Relaxed point defects in Ag2CdGeS4 (Pna21)

Each is one defect in a periodic cell, named by the atoms that it adds and removes. Nearby atoms may have rearranged, and its site needn't be the most stable one. Unless it was free, the lattice is the bulk crystal's, which may come from another functional.

Al in place of one Ge atom (Ag16AlCd8Ge7S32, charge +1), relaxed in r2SCAN:
64
Lattice="0 8.0412 -6.6386 0 8.0412 6.6386 13.8207 0 0" pbc="T T T"
S 9.155 7.957 -5.941
S 2.61 7.032 -5.663
Ag 2.204 8.054 -3.354
Cd 9.084 8.127 -3.396
Ge 12.545 10.103 -3.381
Ag 5.894 5.978 -3.294
Ag 12.701 6.089 -3.308
Ge 5.669 9.979 -3.319
Cd 2.226 3.968 -3.245
S 0.851 10.006 -2.66
S 11.528 11.948 -2.665
S 4.675 3.821 -2.613
S 11.525 3.906 -2.629
S 4.643 8.126 -2.607
S 11.529 8.259 -2.635
S 4.642 11.849 -2.617
S 7.753 10.115 -2.549
S 1.191 6.015 -2.209
S 8.199 6.055 -2.235
Ag 0.687 9.381 -0.272
Ag 0.703 2.506 -0.215
Ag 4.831 12.006 -0.164
Al 0.951 14.012 -0.209
Ag 4.793 4.073 -0.136
Cd 11.585 4.115 -0.082
Cd 4.74 7.926 -0.073
Ag 11.644 8.114 -0.127
Cd 11.554 12.195 -0.129
Cd 4.917 15.968 -0.082
Ag 7.896 2.085 0.007
Ge 1.242 5.97 0.017
Ge 8.172 6.1 -0.012
Ag 7.919 10.081 0
Ge 8.194 14.115 -0.011
S 2.338 4.144 0.7
S 9.161 4.216 0.687
S 12.95 6.1 0.732
S 2.302 7.804 0.738
S 9.207 7.951 0.692
S 9.165 12.229 0.685
S 6.095 5.994 0.812
S 6.128 13.968 0.801
S 12.847 14.144 0.786
S 2.624 12.931 0.935
S 12.473 1.984 1.031
S 12.583 10.179 1.042
S 5.573 1.994 1.092
S 5.61 9.998 1.098
Cd 2.225 3.963 3.241
Ag 9.091 4.019 3.181
Ag 2.251 8.019 3.243
Cd 9.092 8.134 3.236
Ag 9.104 12.057 3.183
Ag 12.686 6.077 3.254
Ge 5.673 9.982 3.323
Ge 12.565 10.125 3.265
Ag 5.882 5.96 3.365
S 11.556 8.255 3.947
S 0.867 9.988 4.017
S 4.641 8.134 4.062
S 7.759 10.11 4.093
S 1.188 5.99 4.276
S 8.201 6.06 4.402
Ag 11.533 8.005 6.421

Al in place of one Ge atom (Ag32AlCd16Ge15S64, charge -1), relaxed in r2SCAN:
128
Lattice="0 -8.0412 -13.2771 0 8.0412 -13.2771 13.8207 -8.0412 0" pbc="T T T"
Ag 9.13 -4.013 -23.353
Ag 2.202 0.009 -23.357
Ge 12.571 -5.962 -23.252
Ag 5.845 -2.073 -23.23
S 11.536 -7.826 -22.546
S 7.744 -5.953 -22.475
S 4.631 -4.227 -22.545
S 0.831 1.95 -22.474
S 1.259 -2.033 -22.166
Ag 11.604 -8.032 -20.039
Ag 4.696 -4.028 -20.031
Cd 11.663 -3.876 -19.962
Cd 4.711 -0.076 -19.976
Ag 7.974 -5.953 -19.922
Ge 1.249 -2.057 -19.937
Ge 8.153 -1.946 -19.938
Ag 1.053 2.002 -19.91
S 12.981 -9.976 -19.154
S 9.177 -8.141 -19.214
S 2.263 -3.91 -19.217
S 9.182 -3.805 -19.239
S 6.062 -2.067 -19.158
S 2.26 -0.188 -19.237
S 5.667 -6.059 -18.844
S 12.534 -6 -18.842
Cd 9.09 -7.942 -16.666
Cd 2.175 -4.118 -16.67
Ag 9.121 -4.009 -16.736
Ag 2.198 0.015 -16.731
Cd 9.107 0.096 -16.676
Cd 2.175 3.934 -16.721
Ag 12.751 -9.984 -16.601
Ge 5.666 -6.084 -16.622
Ge 12.57 -5.974 -16.619
Ag 5.845 -2.075 -16.604
Ag 12.763 -1.956 -16.63
Ge 5.663 1.959 -16.618
S 11.535 -12.159 -15.891
S 4.64 -7.928 -15.89
S 11.534 -7.833 -15.904
S 4.628 -4.228 -15.909
S 11.541 -4.131 -15.884
S 4.634 0.108 -15.897
S 0.826 -6.089 -15.82
S 7.752 -5.954 -15.831
S 0.829 1.957 -15.823
S 8.158 -10.017 -15.531
S 1.259 -2.033 -15.544
S 8.171 -1.974 -15.531
Ag 11.611 -8.032 -13.398
Ag 4.7 -4.015 -13.402
Ag 11.61 0.011 -13.401
Ag 4.694 4.021 -13.399
Cd 11.637 -11.96 -13.344
Ge 8.15 -9.99 -13.304
Cd 4.72 -8.129 -13.347
Ag 1.054 -6.096 -13.268
Ag 7.969 -5.963 -13.279
Cd 11.637 -3.92 -13.345
Ge 1.242 -2.067 -13.313
Ge 8.151 -1.946 -13.303
Cd 4.715 -0.088 -13.347
Ag 1.056 1.952 -13.277
Ag 7.968 2.08 -13.28
Ge 1.242 5.976 -13.312
S 9.183 -11.845 -12.589
S 2.274 -8.25 -12.585
S 9.178 -8.145 -12.574
S 2.269 -3.913 -12.586
S 9.183 -3.803 -12.589
S 2.27 -0.205 -12.604
S 9.179 -0.102 -12.572
S 2.267 4.132 -12.566
S 6.068 -10.114 -12.509
S 12.981 -9.98 -12.517
S 6.069 -2.068 -12.509
S 12.98 -1.937 -12.508
S 12.548 -14.036 -12.207
S 5.646 -6.057 -12.212
S 12.552 -5.992 -12.208
S 5.647 1.986 -12.211
Ag 9.114 -4.012 -10.081
Ag 2.179 -0.016 -10.088
Cd 9.108 -7.942 -10.02
Ge 5.656 -6.077 -9.981
Ge 12.571 -5.967 -9.978
Cd 2.155 -4.066 -10.021
Ag 12.754 -1.937 -9.954
Cd 9.09 0.103 -10.021
Ge 5.655 1.949 -9.98
Cd 2.176 3.926 -10.018
Ag 12.809 -9.987 -9.937
Ag 5.826 -2.07 -9.945
S 4.637 -7.93 -9.254
S 11.549 -7.828 -9.273
S 4.624 -4.233 -9.269
S 11.54 -4.118 -9.252
S 4.624 0.117 -9.254
S 11.545 -12.164 -9.246
S 7.746 -5.964 -9.199
S 0.83 1.95 -9.188
S 8.171 -10.015 -8.891
S 1.286 -2.036 -8.9
S 8.164 -1.972 -8.893
Ag 11.641 -8.057 -6.766
Ag 4.655 -4.016 -6.753
Cd 11.636 -3.922 -6.7
Al 1.245 -2.057 -6.659
Ge 8.139 -1.941 -6.663
Cd 4.659 -0.084 -6.685
Ag 7.975 -5.957 -6.643
Ag 1.075 1.915 -6.62
S 9.183 -3.796 -5.955
S 12.969 -9.979 -5.867
S 9.18 -8.137 -5.945
S 2.266 -3.922 -5.928
S 6.058 -2.068 -5.889
S 2.28 -0.189 -5.937
S 5.661 -6.053 -5.566
S 12.551 -5.993 -5.566
Ag 2.2 0.009 -3.459
Ag 9.109 -4.014 -3.45
Ge 12.566 -5.967 -3.34
Ag 5.831 -2.081 -3.337
S 11.543 -7.826 -2.625
S 7.752 -5.969 -2.555
S 4.627 -4.236 -2.62
S 1.262 -2.04 -2.252

Al in place of one Ge atom (Ag32AlCd16Ge15S64, atomic moments summing to 0.8 μB), relaxed in r2SCAN:
128
Lattice="0 -8.0412 -13.2771 0 8.0412 -13.2771 13.8207 -8.0412 0" pbc="T T T"
Ag 2.209 0 -23.352
Ge 12.577 -5.971 -23.257
Ag 9.131 -4.016 -23.349
Ag 5.847 -2.075 -23.229
S 11.547 -7.836 -22.546
S 7.75 -5.962 -22.474
S 4.633 -4.23 -22.54
S 0.841 1.947 -22.478
S 1.258 -2.037 -22.166
Ag 11.597 -8.035 -20.037
Ag 4.689 -4.027 -20.026
Cd 11.644 -3.887 -19.957
Cd 4.701 -0.077 -19.972
Ag 7.97 -5.958 -19.921
Ge 1.244 -2.053 -19.938
Ge 8.147 -1.948 -19.938
Ag 1.05 2.014 -19.924
S 12.974 -9.979 -19.154
S 9.174 -8.14 -19.215
S 2.261 -3.905 -19.214
S 9.171 -3.807 -19.226
S 6.056 -2.065 -19.155
S 2.249 -0.182 -19.238
S 5.671 -6.054 -18.843
S 12.548 -6.007 -18.848
Cd 9.095 -7.947 -16.661
Cd 2.177 -4.13 -16.665
Ag 9.125 -4.018 -16.72
Ag 2.204 0 -16.732
Cd 9.112 0.093 -16.657
Cd 2.184 3.922 -16.702
Ag 12.76 -9.997 -16.601
Ge 5.669 -6.085 -16.619
Ge 12.576 -5.985 -16.62
Ag 5.846 -2.08 -16.601
Ag 12.764 -1.975 -16.64
Ge 5.664 1.957 -16.614
S 11.548 -12.17 -15.897
S 4.654 -7.939 -15.887
S 11.541 -7.845 -15.908
S 4.629 -4.232 -15.903
S 11.546 -4.142 -15.881
S 4.636 0.104 -15.899
S 0.838 -6.111 -15.831
S 7.755 -5.963 -15.823
S 0.835 1.942 -15.822
S 8.172 -10.026 -15.528
S 1.262 -2.042 -15.542
S 8.168 -1.981 -15.529
Ag 11.608 -8.042 -13.401
Ag 4.696 -4.021 -13.393
Ag 11.611 -0.004 -13.402
Ag 4.692 4.019 -13.388
Cd 11.639 -11.974 -13.35
Ge 8.156 -9.996 -13.299
Cd 4.722 -8.131 -13.337
Ag 1.053 -6.105 -13.282
Ag 7.97 -5.968 -13.271
Cd 11.639 -3.934 -13.335
Ge 1.247 -2.075 -13.312
Ge 8.156 -1.956 -13.3
Cd 4.719 -0.093 -13.347
Ag 1.056 1.942 -13.275
Ag 7.975 2.074 -13.278
Ge 1.242 5.97 -13.306
S 9.189 -11.852 -12.583
S 2.274 -8.255 -12.582
S 9.182 -8.147 -12.57
S 2.266 -3.927 -12.586
S 9.186 -3.812 -12.579
S 2.272 -0.212 -12.599
S 9.183 -0.107 -12.574
S 2.265 4.123 -12.566
S 6.072 -10.117 -12.506
S 12.979 -9.99 -12.526
S 6.072 -2.074 -12.507
S 12.979 -1.948 -12.503
S 12.554 -14.05 -12.21
S 5.652 -6.057 -12.204
S 12.558 -6.009 -12.204
S 5.655 1.982 -12.212
Ag 9.132 -4.019 -10.068
Ag 2.216 -0.046 -10.077
Ag 12.786 -10.012 -9.958
Cd 9.116 -7.945 -10.016
Ge 5.659 -6.08 -9.974
Ge 12.582 -5.985 -9.974
Cd 2.165 -4.063 -10.02
Ag 12.758 -1.954 -9.952
Cd 9.1 0.096 -10.023
Ge 5.658 1.95 -9.983
Cd 2.178 3.923 -10.016
Ag 5.843 -2.083 -9.947
S 4.64 -7.935 -9.251
S 11.559 -7.844 -9.259
S 4.63 -4.231 -9.252
S 4.642 0.103 -9.254
S 11.547 -12.171 -9.248
S 7.752 -5.966 -9.192
S 11.554 -4.132 -9.248
S 0.846 1.934 -9.196
S 8.17 -10.016 -8.891
S 1.25 -2.036 -8.906
S 8.172 -1.98 -8.892
Ag 11.599 -8.048 -6.741
Ag 4.639 -4.014 -6.728
Cd 11.635 -3.928 -6.698
Al 1.235 -2.041 -6.66
Ge 8.142 -1.947 -6.663
Cd 4.66 -0.077 -6.68
Ag 7.959 -5.951 -6.639
Ag 1.076 1.943 -6.637
S 12.949 -9.977 -5.875
S 9.161 -8.129 -5.937
S 2.25 -3.916 -5.922
S 9.183 -3.802 -5.949
S 6.057 -2.067 -5.887
S 2.271 -0.174 -5.941
S 5.658 -6.052 -5.565
S 12.564 -5.998 -5.571
Ag 2.232 -0.03 -3.454
Ag 9.126 -4.02 -3.442
Ge 12.578 -5.981 -3.343
Ag 5.855 -2.086 -3.333
S 11.553 -7.839 -2.627
S 7.755 -5.968 -2.553
S 4.635 -4.232 -2.615
S 1.246 -2.047 -2.25
